Relaxed structures from a DFT study of the etch step *Mo + *OH + HBr(g) → *Mo-Br + H2O(g) (HBr turning OH into H2O; once the site has reacted with 1 HBr) on Mo(110), with half a layer of O in threefold hollows (2×1)

They can include metastable forms and reference structures, such as a clean host or a free molecule. Learned potentials proposed many of the starting structures, and made any amorphous part.

A slab (Br2H2Mo64O8), relaxed in r2SCAN+rVV10 with the first 32 atoms held:
76
Lattice="10.8912 0 0 -3.6304 10.2683 0 0 0 22.5" pbc="T T F"
Mo 0.908 1.284 6
Mo 3.63 1.284 6
Mo 6.353 1.284 6
Mo 9.076 1.284 6
Mo 0 3.851 6
Mo 2.723 3.851 6
Mo 5.446 3.851 6
Mo 8.168 3.851 6
Mo -0.908 6.418 6
Mo 1.815 6.418 6
Mo 4.538 6.418 6
Mo 7.261 6.418 6
Mo -1.815 8.985 6
Mo 0.908 8.985 6
Mo 3.63 8.985 6
Mo 6.353 8.985 6
Mo 0 0 8.223
Mo 2.723 0 8.223
Mo 5.446 0 8.223
Mo 8.168 0 8.223
Mo -0.908 2.567 8.223
Mo 1.815 2.567 8.223
Mo 4.538 2.567 8.223
Mo 7.261 2.567 8.223
Mo -1.815 5.134 8.223
Mo 0.908 5.134 8.223
Mo 3.63 5.134 8.223
Mo 6.353 5.134 8.223
Mo -2.723 7.701 8.223
Mo 0 7.701 8.223
Mo 2.723 7.701 8.223
Mo 5.446 7.701 8.223
Mo 3.6 1.296 10.411
Mo 9.061 1.291 10.427
Mo 2.704 3.868 10.41
Mo 1.798 6.43 10.39
Mo 0.903 9.011 10.408
Mo 0.9 1.302 10.472
Mo 6.353 1.293 10.475
Mo -0.022 3.873 10.489
Mo 5.438 3.856 10.476
Mo 8.155 3.878 10.457
Mo -0.905 6.436 10.488
Mo 4.546 6.404 10.469
Mo 7.241 6.423 10.476
Mo -1.836 8.994 10.501
Mo 3.638 8.987 10.473
Mo 6.355 8.998 10.457
Mo 5.317 0.1 12.615
Mo 4.405 2.63 12.596
Mo 9.882 2.583 12.634
Mo 3.459 5.251 12.583
Mo 0.055 7.697 12.63
Mo 2.631 7.774 12.591
Mo 10.738 0.094 12.687
Mo 1.816 2.52 12.677
Mo 7.247 2.533 12.684
Mo 0.975 5.08 12.679
Mo 8.922 5.212 12.724
Mo 5.44 7.706 12.744
Mo 8.13 7.727 12.694
Mo -0.891 10.236 12.672
Mo 4.505 10.259 12.673
Mo 6.367 5.114 12.765
O 1.38 0.937 13.821
O 6.736 0.922 13.806
O 5.762 3.415 13.796
O 0.377 3.469 13.804
O -1.248 8.61 13.822
O 3.959 8.64 13.806
O 4.901 5.995 14.025
O -0.322 6.065 13.977
Br 6.849 8.688 14.833
H -0.456 6.066 14.934
H 4.993 5.991 14.987
Br 7.885 5.143 15.138
